Relaxed structures: I41/amd WB(001) on Fm-3m Rh(100)

4 cells of WB(001) on 5 of Rh(100), with [100] along [01-3]; the film is strained by −4.0% and −4.0% in the plane and +3.9% along its normal. The learned potential PET-MAD placed the film on the substrate, for up to three pairs of terminations. DFT then relaxed up to 6 Å on each side of the interface, with the rest of the substrate held and the rest of the film rigid, and the same atoms of each slab alone.

The strained slab of I41/amd WB(001) alone (24 B and 24 W atoms), relaxed in r2SCAN+rVV10:
48
Lattice="2.6831 5.3662 0 -5.3662 2.6831 0 0 0 25.6" pbc="T T F"
B -1.182 2.794 6.957
B -3.865 4.135 6.958
B 0.159 5.477 6.957
B -2.524 6.818 6.957
W -0.511 0.781 7.445
W -3.195 2.123 7.446
W 0.83 3.464 7.445
W -1.853 4.806 7.445
W -1.182 2.794 9.309
W -3.865 4.135 9.309
W 0.159 5.477 9.309
W -2.524 6.818 9.309
B -0.511 0.781 10.031
B -3.195 2.123 10.031
B 0.83 3.464 10.031
B -1.853 4.806 10.031
B 0.159 2.123 11.086
B -2.524 3.465 11.086
B 1.501 4.806 11.086
B -1.182 6.148 11.086
W -1.853 1.452 11.826
W -4.536 2.794 11.826
W -0.511 4.135 11.826
W -3.194 5.477 11.826
W 0.159 2.123 13.717
W -2.524 3.465 13.717
W 1.501 4.806 13.717
W -1.182 6.148 13.717
B -1.853 1.453 14.458
B -4.536 2.795 14.458
B -0.511 4.136 14.458
B -3.195 5.478 14.458
B -0.513 0.783 15.526
B -3.196 2.124 15.526
B 0.829 3.466 15.526
B -1.854 4.807 15.526
W -1.183 2.795 16.224
W -3.866 4.136 16.224
W 0.159 5.478 16.224
W -2.524 6.819 16.224
W -0.512 0.78 18.118
W -3.195 2.121 18.118
W 0.829 3.463 18.118
W -1.854 4.804 18.118
B -1.183 2.792 18.629
B -3.866 4.134 18.629
B 0.158 5.475 18.629
B -2.525 6.817 18.629
